Relaxed structures from a DFT study of these cases:
- an O vacancy with added H near the interface of SiO2 on the polar faces of GaN
- an O vacancy near the interface of SiO2 on the polar faces of GaN

They can include metastable forms and reference structures, such as a clean host or a free molecule. Learned potentials proposed many of the starting structures, and made any amorphous part.

A periodic cell (Ga79H7N75O72Si33, charge +3), relaxed in r2SCAN:
266
Lattice="11.4786 0 0 -0.4415 11.4701 0 0.483 -0.349 25.1699" pbc="T T T"
N 2.303 8.85 0.436
N 8.458 7.202 0.517
N 4.597 11.118 0.601
N 9.384 4.183 0.704
N 6.251 4.884 0.745
N 3.224 5.736 0.714
N 0.119 6.482 0.718
N 5.411 8.016 0.682
N 10.711 9.567 0.831
N 1.889 0.463 0.851
N 10.318 1.188 0.912
N 7.202 1.928 0.899
N 1.011 3.47 0.853
N 7.725 10.358 0.851
N 4.113 2.726 0.969
Ga 1.883 7.065 1.248
Ga 10.255 7.738 1.24
Ga 4.074 9.352 1.198
Ga 3.721 0.886 1.332
Ga 8.016 5.431 1.256
Ga 7.198 8.552 1.315
Ga 1.03 10.092 1.308
Ga 6.76 0.116 1.374
Ga 8.982 2.432 1.428
Ga 2.764 4 1.426
Ga 11.123 4.741 1.354
Ga 5 6.206 1.355
Ga 0.566 1.706 1.496
Ga 5.885 3.189 1.514
Ga 9.457 10.892 1.492
N 1.901 7.051 3.244
N 10.255 7.782 3.247
N 4.093 9.321 3.213
N 3.679 0.893 3.332
N 11.15 4.725 3.328
N 8.065 5.494 3.258
N 4.991 6.258 3.306
N 7.193 8.54 3.281
N 1.022 10.075 3.289
N 6.757 0.125 3.352
N 0.584 1.681 3.431
N 8.959 2.437 3.396
N 5.876 3.192 3.438
N 2.768 3.981 3.371
N 9.422 10.85 3.43
Ga 1.914 0.383 3.949
Ga 3.22 5.778 3.92
Ga 0.126 6.528 3.877
Ga 8.51 7.259 3.912
Ga 5.413 8.052 3.894
Ga 2.353 8.818 3.905
Ga 10.743 9.543 3.933
Ga 4.546 11.08 3.932
Ga 10.291 1.174 4.016
Ga 7.199 1.905 3.997
Ga 4.091 2.683 3.974
Ga 1.003 3.477 3.986
Ga 9.377 4.239 3.951
Ga 6.319 5 3.958
Ga 7.639 10.317 3.955
N 1.896 0.388 5.937
N 4.093 2.696 5.942
N 1.004 3.461 5.944
N 9.375 4.235 5.925
N 6.312 5.004 5.922
N 3.235 5.772 5.881
N 0.136 6.528 5.872
N 8.513 7.269 5.893
N 5.427 8.051 5.885
N 2.357 8.829 5.891
N 10.748 9.563 5.921
N 7.646 10.324 5.942
N 4.549 11.088 5.918
N 10.294 1.163 5.997
N 7.193 1.921 5.955
Ga 6.754 0.135 6.529
Ga 3.667 0.901 6.514
Ga 8.952 2.449 6.543
Ga 5.871 3.22 6.528
Ga 2.773 4.003 6.51
Ga 11.149 4.744 6.495
Ga 4.99 6.271 6.538
Ga 1.915 7.039 6.479
Ga 10.273 7.783 6.5
Ga 7.19 8.533 6.524
Ga 4.119 9.31 6.543
Ga 1.028 10.076 6.533
Ga 9.418 10.827 6.533
Ga 0.595 1.676 6.554
Ga 8.059 5.504 6.567
N 1.94 7.048 8.43
N 6.758 0.147 8.505
N 3.66 0.912 8.49
N 8.951 2.435 8.52
N 5.866 3.226 8.497
N 2.756 4.024 8.464
N 11.14 4.736 8.457
N 5.002 6.266 8.521
N 10.264 7.792 8.483
N 7.2 8.531 8.506
N 0.604 1.676 8.597
N 8.047 5.498 8.557
N 4.135 9.312 8.555
N 1.03 10.085 8.562
N 9.433 10.822 8.566
Ga 4.071 2.738 9.032
Ga 0.171 6.529 8.978
Ga 1.947 0.388 9.142
Ga 10.275 1.174 9.063
Ga 7.168 1.945 9.113
Ga 1.014 3.529 9.089
Ga 9.389 4.227 9.118
Ga 3.235 5.78 9.15
Ga 2.354 8.784 9.121
Ga 10.761 9.52 9.118
Ga 7.616 10.314 9.077
Ga 4.548 11.134 9.089
Ga 6.277 4.983 9.212
Ga 8.514 7.272 9.17
Ga 5.468 8.011 9.169
N 4.008 2.77 10.926
N 0.233 6.55 10.855
N 7.652 10.326 11.042
N 10.297 1.141 11.138
N 7.152 1.946 11.086
N 0.957 3.534 11.114
N 9.386 4.194 11.083
N 3.242 5.792 11.088
N 2.382 8.819 11.128
N 4.531 11.158 11.09
N 6.231 4.958 11.246
N 8.515 7.264 11.168
N 5.489 8.038 11.216
N 1.965 0.418 11.324
N 10.784 9.486 11.314
Ga 0.597 1.726 11.406
Ga 4.161 9.344 11.437
Ga 9.42 10.787 11.397
Ga 11.122 4.874 11.584
Ga 6.774 0.154 11.664
Ga 3.796 1.074 11.741
Ga 8.91 2.44 11.683
Ga 5.739 3.133 11.703
Ga 10.341 7.568 11.674
Ga 2.769 4.033 11.769
Ga 8.024 5.445 11.762
Ga 1.901 6.992 11.781
Ga 1.1 10.051 11.791
Ga 4.926 6.266 11.946
Ga 7.256 8.579 11.861
O 10.646 6.061 13.06
O 4.895 2.038 13.191
H 2.714 3.912 13.29
H 1.668 6.968 13.291
O 6.651 -0.167 13.418
O 8.797 2.072 13.503
O 8.206 5.288 13.552
O 7.475 8.961 13.653
O 4.791 6.389 13.772
O 1.273 9.746 13.802
Si 9.61 5.609 14.248
H 0.398 9.688 14.217
Si 6.984 10.303 14.393
Si 9.231 1.229 14.725
Si 4.962 2.417 14.796
O 6.075 3.613 14.87
O 3.134 8.045 14.923
O 3.475 10.641 14.941
O 8.368 11.185 14.867
O 10.164 4.286 14.989
Si 3.933 6.618 15.117
Si 2.41 9.444 15.096
O 3.51 2.881 15.325
O 2.803 5.445 15.283
O 9.62 6.866 15.268
O 10.451 1.737 15.578
O 5.453 1.165 15.694
O 0.986 3.435 15.703
O 5.998 10.158 15.669
Si 2.502 3.993 15.941
Si 10.901 3.297 16.02
O 7.416 5.795 16.02
Si 4.688 11.074 15.984
Si 6.8 4.284 16.166
O 1.468 9.553 16.352
O 4.782 6.733 16.518
Si 8.521 6.939 16.452
O 7.939 3.213 16.651
O 8.152 8.514 16.657
O 10.461 9.849 16.828
O 5.662 4.415 17.31
O 10.343 3.421 17.534
O 2.637 4.109 17.513
Si 8.984 9.639 17.504
O 4.163 10.809 17.473
Si 0.416 9.575 17.587
O 8.074 10.972 17.66
Si 5.273 5.908 17.862
O 9.124 6.47 17.872
Si 8.797 3.198 18.072
O 0.473 8.139 18.319
O 0.829 10.796 18.563
O 6.6 6.458 18.652
O 8.571 1.799 18.814
Si 2.739 4.854 18.936
O 4.066 5.794 18.915
Si 4.832 -0.176 19.027
Si 7.974 0.303 18.995
O 9.378 9.216 19.012
O 6.381 0.277 19.088
O 8.27 4.364 19.051
Si 8.12 5.985 19.064
O 1.447 5.791 19.182
O 3.947 1.156 19.268
Si 0.974 7.277 19.615
O 2.875 3.643 19.964
O 3.997 10.04 19.988
Si 1.153 -0.139 20.113
O 2.259 8.037 20.22
O 1.619 1.394 20.314
Si 3.101 2.089 20.312
O 8.099 11.055 20.33
Si 9.401 10.102 20.39
O 8.593 6.606 20.458
O 10.65 11.112 20.531
O 11.221 7.115 20.665
Si 2.855 9.361 20.943
O 1.654 10.44 21.061
Si 9.76 7.346 21.317
O 9.45 8.931 21.479
O 3.958 2.182 21.669
O 5.355 0.034 22.315
O 3.244 8.915 22.456
Si 4.839 1.469 22.806
O 9.659 6.735 22.83
O 5.73 8.952 23.394
O 4.927 4.464 23.498
O 11.07 4.575 23.539
O 1.124 7.636 23.505
O 6.054 2.228 23.573
O 9.773 2.214 23.626
O 8.372 4.415 23.638
O 2.33 5.027 23.556
O 1.125 1.181 23.728
O 6.971 6.55 23.652
O 7.797 -0.257 23.803
O 4.272 6.906 23.798
O 8.321 8.622 23.842
Si 2.293 8.689 23.775
O 9.921 10.637 23.827
Ga 5.61 10.693 23.76
Ga 0.768 5.885 23.919
Si 8.524 7.034 23.947
O 1.651 10.19 23.874
O 3.709 1.021 23.952
Si 9.797 3.757 24.043
Ga 6.611 3.998 23.955
Ga 10.86 0.883 24.098
Si 3.78 5.373 24.08
Si 5.735 7.553 24.076
Si 8.453 10.159 24.245
Si 2.316 0.27 24.254
H 7.658 1.548 25.042
H 1.502 3.067 24.998
H 11.136 9.344 24.984
H 4.677 2.404 25.123

A periodic cell (Ga79H7N75O72Si33, charge +3), relaxed in r2SCAN:
266
Lattice="11.4786 0 0 -0.4415 11.4701 0 0.483 -0.349 25.1699" pbc="T T T"
N 2.301 8.843 0.419
N 8.458 7.193 0.507
N 4.596 11.115 0.596
N 9.386 4.175 0.7
N 6.252 4.876 0.739
N 3.225 5.728 0.707
N 0.12 6.473 0.716
N 5.411 8.011 0.672
N 1.891 0.456 0.839
N 1.014 3.461 0.849
N 10.711 9.56 0.823
N 7.723 10.352 0.848
N 10.318 1.181 0.908
N 7.204 1.92 0.896
N 4.117 2.718 0.965
Ga 1.885 7.058 1.243
Ga 10.256 7.73 1.235
Ga 4.072 9.346 1.19
Ga 3.721 0.879 1.334
Ga 8.018 5.423 1.254
Ga 5.002 6.2 1.349
Ga 7.198 8.543 1.309
Ga 1.034 10.084 1.3
Ga 6.759 0.11 1.375
Ga 8.983 2.425 1.43
Ga 2.768 3.991 1.422
Ga 11.127 4.731 1.353
Ga 0.568 1.696 1.492
Ga 5.888 3.182 1.513
Ga 9.457 10.884 1.489
N 1.908 7.04 3.237
N 10.26 7.771 3.24
N 4.1 9.311 3.206
N 3.685 0.883 3.33
N 11.156 4.713 3.325
N 8.07 5.483 3.255
N 4.998 6.248 3.301
N 7.199 8.529 3.276
N 1.029 10.065 3.28
N 6.763 0.115 3.351
N 0.59 1.669 3.426
N 8.964 2.426 3.396
N 5.882 3.181 3.437
N 2.775 3.968 3.368
N 9.426 10.839 3.426
Ga 1.922 0.371 3.948
Ga 3.227 5.766 3.917
Ga 0.132 6.516 3.873
Ga 8.516 7.249 3.91
Ga 5.419 8.042 3.892
Ga 2.36 8.807 3.902
Ga 10.75 9.532 3.928
Ga 4.552 11.069 3.932
Ga 10.298 1.162 4.017
Ga 7.205 1.894 4
Ga 4.098 2.671 3.977
Ga 1.011 3.465 3.985
Ga 9.383 4.228 3.951
Ga 6.325 4.989 3.958
Ga 7.645 10.306 3.955
N 1.912 0.375 5.932
N 4.105 2.679 5.946
N 1.016 3.447 5.941
N 9.386 4.221 5.925
N 6.322 4.989 5.922
N 3.247 5.755 5.877
N 0.146 6.513 5.864
N 8.523 7.255 5.891
N 5.437 8.037 5.884
N 2.37 8.815 5.884
N 10.758 9.548 5.911
N 7.655 10.31 5.943
N 4.562 11.075 5.916
N 10.306 1.148 5.997
N 7.203 1.907 5.959
Ga 6.764 0.121 6.534
Ga 3.68 0.883 6.524
Ga 8.964 2.435 6.543
Ga 5.881 3.207 6.535
Ga 2.785 3.987 6.512
Ga 11.162 4.73 6.493
Ga 5 6.257 6.537
Ga 1.925 7.023 6.473
Ga 10.286 7.769 6.498
Ga 7.201 8.518 6.524
Ga 4.131 9.298 6.544
Ga 1.039 10.062 6.53
Ga 9.431 10.809 6.534
Ga 0.611 1.661 6.554
Ga 8.069 5.491 6.569
N 1.953 7.025 8.42
N 6.774 0.133 8.518
N 3.685 0.886 8.504
N 8.967 2.42 8.522
N 5.881 3.211 8.507
N 2.772 4.003 8.466
N 11.156 4.719 8.454
N 5.015 6.249 8.52
N 10.281 7.774 8.477
N 7.215 8.512 8.509
N 1.046 10.068 8.536
N 0.626 1.658 8.588
N 8.059 5.481 8.561
N 4.154 9.301 8.554
N 9.449 10.8 8.564
Ga 10.298 1.154 9.046
Ga 4.085 2.716 9.041
Ga 0.187 6.512 8.98
Ga 7.185 1.932 9.117
Ga 1.028 3.51 9.088
Ga 9.407 4.214 9.115
Ga 2.363 8.767 9.11
Ga 10.791 9.499 9.131
Ga 7.634 10.296 9.076
Ga 4.572 11.112 9.115
Ga 1.965 0.358 9.157
Ga 6.287 4.971 9.222
Ga 3.247 5.763 9.151
Ga 8.537 7.254 9.166
Ga 5.478 7.994 9.166
N 4.028 2.744 10.937
N 0.245 6.527 10.859
N 10.321 1.121 11.116
N 7.178 1.934 11.102
N 0.97 3.515 11.116
N 9.405 4.181 11.084
N 3.258 5.77 11.087
N 2.388 8.789 11.076
N 7.671 10.306 11.05
N 8.541 7.241 11.173
N 5.502 8.02 11.213
N 4.579 11.127 11.163
N 1.986 0.391 11.275
N 6.239 4.947 11.268
N 10.813 9.468 11.261
Ga 0.629 1.697 11.385
Ga 4.146 9.304 11.437
Ga 9.457 10.761 11.364
Ga 8.949 2.419 11.645
Ga 11.141 4.861 11.594
Ga 6.819 0.146 11.693
Ga 3.795 1.043 11.743
Ga 5.752 3.116 11.71
Ga 10.373 7.572 11.671
Ga 2.782 4.016 11.768
Ga 8.04 5.425 11.769
Ga 1.921 6.988 11.777
Ga 7.272 8.549 11.817
Ga 1.134 10.017 11.882
Ga 4.923 6.261 11.969
O 10.66 6.039 13.081
O 4.918 1.998 13.204
H 2.738 3.899 13.291
H 1.7 6.949 13.285
O 7.053 0.016 13.498
O 8.961 2.029 13.495
O 8.22 5.252 13.561
O 7.449 8.921 13.651
O 1.379 9.808 13.66
O 4.731 6.502 13.784
Si 9.613 5.609 14.262
Si 6.989 10.24 14.394
Si 9.369 1.258 14.748
Si 4.954 2.399 14.803
O 6.068 3.597 14.887
O 3.005 8.075 15.033
Si 2.274 9.515 14.965
O 3.488 10.624 14.965
O 8.676 11.1 14.95
O 10.15 4.303 15.059
Si 3.86 6.692 15.138
O 3.502 2.874 15.322
O 2.799 5.448 15.287
O 9.572 6.877 15.275
H 9.387 10.653 15.553
O 5.453 1.156 15.709
O 10.484 1.764 15.712
O 6.018 10.181 15.654
O 0.986 3.471 15.766
Si 2.522 4.005 15.955
O 7.374 5.79 16.019
Si 4.66 11.068 15.997
Si 10.913 3.361 16.109
Si 6.766 4.28 16.189
O 1.339 9.729 16.257
O 4.745 6.759 16.533
Si 8.48 6.914 16.464
O 7.919 3.23 16.698
O 8.08 8.487 16.704
O 10.267 9.949 16.794
O 5.624 4.429 17.323
O 2.687 4.102 17.526
Si 0.323 9.667 17.488
O 4.213 10.816 17.507
O 10.323 3.472 17.61
Si 8.855 9.608 17.601
O 7.926 10.929 17.722
Si 5.229 5.928 17.868
O 9.086 6.446 17.883
Si 8.771 3.214 18.119
O 0.379 8.214 18.21
O 0.67 10.863 18.525
O 6.567 6.468 18.656
O 8.579 1.788 18.826
Si 2.702 4.888 18.931
O 4.039 5.815 18.942
Si 4.791 -0.121 19.049
Si 7.908 0.329 19.058
O 8.223 4.364 19.107
O 1.401 5.848 19.068
Si 8.075 5.987 19.086
O 9.355 9.228 19.067
O 6.323 0.385 19.185
O 3.866 1.195 19.233
Si 0.909 7.335 19.499
O 2.784 3.69 19.988
O 3.956 10.09 19.997
Si 1.082 -0.103 20.092
O 2.199 8.09 20.1
O 1.564 1.422 20.311
Si 3.043 2.127 20.304
Si 9.365 10.132 20.447
O 8.042 11.054 20.373
O 8.552 6.643 20.462
O 11.175 7.16 20.578
O 10.589 11.166 20.564
Si 2.794 9.374 20.895
O 1.586 10.447 21.007
Si 9.744 7.364 21.305
O 9.439 8.947 21.513
O 3.94 2.187 21.638
O 5.329 0.037 22.315
O 3.189 8.877 22.388
Si 4.821 1.482 22.788
O 9.657 6.737 22.812
O 5.696 8.955 23.387
O 6.049 2.234 23.543
O 4.925 4.467 23.488
O 11.065 4.574 23.532
O 2.327 5.027 23.549
O 1.1 7.636 23.503
O 9.768 2.211 23.619
O 8.372 4.42 23.635
O 6.963 6.549 23.636
O 1.114 1.169 23.719
Si 2.286 8.678 23.748
O 7.79 -0.267 23.791
O 4.262 6.907 23.79
O 8.303 8.612 23.843
O 1.68 10.194 23.847
O 9.911 10.631 23.82
Ga 5.599 10.7 23.756
O 3.692 1.054 23.939
Ga 6.608 3.998 23.949
Ga 0.763 5.88 23.92
Si 8.52 7.023 23.936
Si 9.796 3.753 24.041
Ga 10.851 0.876 24.097
Si 3.777 5.371 24.074
Si 5.727 7.553 24.066
Si 2.317 0.273 24.245
Si 8.444 10.15 24.244
H 7.664 1.541 25.038
H 1.505 3.058 24.994
H 11.134 9.335 24.976
H 4.679 2.393 25.119

A periodic cell (Ga79H7N75O72Si33, charge +3), relaxed in r2SCAN:
266
Lattice="11.4786 0 0 -0.4415 11.4701 0 0.483 -0.349 25.1699" pbc="T T T"
N 2.297 8.854 0.437
N 8.459 7.206 0.521
N 4.596 11.123 0.598
N 9.383 4.186 0.706
N 6.251 4.889 0.746
N 3.224 5.74 0.715
N 0.117 6.484 0.725
N 5.414 8.023 0.682
N 10.708 9.572 0.831
N 7.725 10.362 0.841
N 1.885 0.465 0.854
N 10.315 1.191 0.911
N 7.2 1.932 0.899
N 1.009 3.474 0.856
N 4.112 2.733 0.971
Ga 10.255 7.744 1.249
Ga 4.072 9.358 1.202
Ga 3.719 0.892 1.336
Ga 8.016 5.435 1.266
Ga 1.881 7.068 1.257
Ga 7.199 8.558 1.321
Ga 1.026 10.097 1.321
Ga 6.76 0.121 1.377
Ga 8.98 2.436 1.436
Ga 2.762 4.005 1.433
Ga 11.121 4.743 1.365
Ga 5 6.212 1.359
Ga 0.563 1.711 1.501
Ga 5.884 3.195 1.522
Ga 9.454 10.896 1.498
N 1.901 7.062 3.246
N 10.255 7.794 3.25
N 4.093 9.332 3.212
N 3.678 0.904 3.332
N 11.148 4.736 3.334
N 8.065 5.506 3.262
N 4.993 6.27 3.307
N 7.195 8.553 3.283
N 1.02 10.087 3.293
N 6.758 0.136 3.351
N 0.582 1.693 3.432
N 8.959 2.449 3.398
N 5.877 3.205 3.442
N 2.767 3.991 3.375
N 9.42 10.862 3.43
Ga 3.222 5.79 3.925
Ga 0.124 6.54 3.886
Ga 8.511 7.272 3.921
Ga 5.415 8.065 3.898
Ga 2.353 8.83 3.911
Ga 10.741 9.556 3.943
Ga 4.546 11.093 3.937
Ga 1.912 0.396 3.956
Ga 10.291 1.185 4.025
Ga 7.2 1.917 4.003
Ga 4.091 2.694 3.98
Ga 1.002 3.487 3.996
Ga 9.376 4.251 3.962
Ga 6.321 5.014 3.968
Ga 7.64 10.33 3.966
N 1.893 0.408 5.936
N 4.095 2.713 5.944
N 9.375 4.254 5.934
N 6.316 5.024 5.93
N 3.24 5.789 5.882
N 0.134 6.546 5.876
N 8.515 7.289 5.899
N 5.432 8.069 5.884
N 2.359 8.848 5.887
N 10.746 9.583 5.922
N 7.649 10.343 5.947
N 4.55 11.107 5.917
N 10.294 1.182 5.999
N 7.196 1.94 5.959
N 1.002 3.476 5.951
Ga 6.756 0.154 6.535
Ga 3.663 0.917 6.518
Ga 5.873 3.239 6.533
Ga 2.773 4.021 6.511
Ga 11.15 4.762 6.507
Ga 4.994 6.295 6.545
Ga 1.916 7.057 6.478
Ga 10.274 7.807 6.514
Ga 7.193 8.554 6.534
Ga 4.122 9.326 6.544
Ga 1.028 10.095 6.541
Ga 0.592 1.69 6.571
Ga 8.956 2.467 6.554
Ga 8.063 5.527 6.581
Ga 9.422 10.849 6.551
N 1.943 7.067 8.42
N 6.76 0.174 8.508
N 3.653 0.933 8.486
N 8.954 2.462 8.529
N 5.87 3.252 8.502
N 2.757 4.047 8.46
N 11.142 4.76 8.468
N 5.01 6.299 8.53
N 10.267 7.826 8.493
N 7.206 8.561 8.516
N 4.143 9.33 8.543
N 1.033 10.107 8.544
N 0.596 1.694 8.612
N 8.055 5.531 8.573
N 9.439 10.856 8.574
Ga 4.07 2.758 9.023
Ga 0.176 6.56 8.976
Ga 10.268 1.202 9.099
Ga 7.174 1.971 9.118
Ga 1.017 3.546 9.092
Ga 9.39 4.25 9.134
Ga 3.239 5.805 9.145
Ga 2.355 8.808 9.115
Ga 7.627 10.346 9.087
Ga 4.545 11.151 9.077
Ga 1.943 0.398 9.169
Ga 6.281 5.013 9.213
Ga 8.521 7.312 9.188
Ga 5.477 8.046 9.188
Ga 10.775 9.557 9.153
N 4.005 2.793 10.916
N 0.243 6.585 10.855
N 7.658 10.377 11.044
N 7.155 1.977 11.092
N 0.963 3.554 11.114
N 9.386 4.227 11.099
N 3.259 5.814 11.079
N 2.384 8.83 11.079
N 4.521 11.176 11.063
N 10.273 1.19 11.214
N 8.527 7.322 11.205
N 1.953 0.431 11.296
N 6.242 4.988 11.252
N 5.516 8.088 11.262
N 10.799 9.535 11.275
Ga 0.596 1.743 11.419
Ga 4.142 9.367 11.442
Ga 9.429 10.819 11.45
Ga 6.755 0.18 11.637
Ga 11.137 4.902 11.562
Ga 10.37 7.641 11.649
Ga 3.769 1.079 11.707
Ga 5.734 3.156 11.666
Ga 8.886 2.49 11.762
Ga 2.774 4.061 11.756
Ga 8.035 5.493 11.753
Ga 1.923 7.032 11.775
Ga 4.935 6.302 11.939
Ga 7.286 8.665 11.922
Ga 1.127 10.049 11.905
O 10.726 6.042 13.07
O 4.845 1.997 13.158
H 2.724 3.941 13.281
H 1.746 6.95 13.288
O 6.562 -0.094 13.394
O 8.606 2.407 13.616
O 8.235 5.382 13.555
O 7.657 9.247 13.678
O 1.396 9.717 13.67
O 4.809 6.391 13.775
Si 9.66 5.647 14.215
Si 6.945 10.493 14.432
Si 4.951 2.332 14.745
O 6.119 3.511 14.777
Si 8.686 1.732 15.016
O 10.163 4.302 15.018
O 3.182 8.076 15.015
Si 2.309 9.452 14.967
O 3.396 10.675 15.009
O 8.464 0.161 15.112
Si 3.95 6.648 15.113
O 3.552 2.882 15.307
O 2.818 5.463 15.3
O 9.709 6.854 15.287
O 10.38 1.798 15.479
O 1.047 3.41 15.646
O 5.924 10.121 15.633
O 5.454 1.137 15.707
H 10.723 0.981 15.888
Si 2.568 3.999 15.913
Si 10.994 3.381 15.993
Si 6.861 4.156 16.044
O 7.616 5.577 16.037
Si 4.626 11.034 16.001
O 8.085 2.847 16.344
O 1.4 9.515 16.288
O 4.888 6.577 16.484
Si 8.624 6.835 16.47
O 8.142 8.364 16.69
O 10.387 9.879 16.887
O 5.817 4.241 17.263
O 10.415 3.322 17.504
O 2.65 4.032 17.491
Si 8.93 9.516 17.535
Si 0.407 9.565 17.535
O 4.194 10.801 17.524
O 7.932 10.779 17.708
Si 5.36 5.75 17.817
O 9.239 6.353 17.88
Si 8.89 2.999 18.002
O 0.454 8.154 18.337
O 0.824 10.804 18.508
O 6.684 6.315 18.605
O 8.646 1.616 18.712
O 8.246 4.197 18.818
Si 2.761 4.792 18.91
O 4.167 5.615 18.878
Si 7.932 0.16 19.03
Si 8.193 5.84 19.018
O 9.311 9.065 19.031
Si 4.816 -0.188 19.07
O 1.509 5.795 19.087
O 6.359 0.311 19.18
O 3.905 1.129 19.297
Si 0.999 7.253 19.588
O 2.791 3.597 19.96
O 4.004 10.017 20.021
Si 1.132 -0.202 20.078
O 2.291 7.983 20.212
O 1.57 1.335 20.33
Si 3.046 2.05 20.338
O 8.68 6.36 20.445
Si 9.388 9.974 20.39
O 8.088 10.944 20.359
O 10.628 10.998 20.473
O 11.258 7.016 20.648
Si 2.854 9.318 20.949
O 1.625 10.367 21.019
Si 9.793 7.211 21.309
O 9.447 8.79 21.458
O 3.915 2.172 21.682
O 5.34 0.034 22.317
O 3.233 8.895 22.464
Si 4.823 1.467 22.813
O 9.659 6.673 22.84
O 5.742 8.954 23.386
O 4.926 4.467 23.497
O 11.078 4.561 23.543
O 1.108 7.637 23.512
O 6.045 2.231 23.56
O 9.776 2.212 23.619
O 8.368 4.397 23.633
O 2.334 5.038 23.552
O 1.125 1.182 23.725
O 6.979 6.556 23.652
O 7.796 -0.262 23.787
O 4.28 6.908 23.8
O 8.353 8.62 23.826
Si 2.279 8.687 23.788
O 9.919 10.643 23.802
Ga 5.607 10.694 23.763
Ga 0.767 5.88 23.934
O 1.65 10.195 23.863
O 3.705 1.021 23.965
Si 9.797 3.752 24.049
Ga 6.607 3.997 23.965
Si 8.532 7.033 23.953
Ga 10.86 0.884 24.104
Si 3.783 5.378 24.084
Si 5.74 7.557 24.078
Si 8.456 10.159 24.237
Si 2.311 0.271 24.262
H 7.659 1.555 25.042
H 1.498 3.073 25.001
H 11.135 9.347 24.984
H 4.676 2.413 25.126
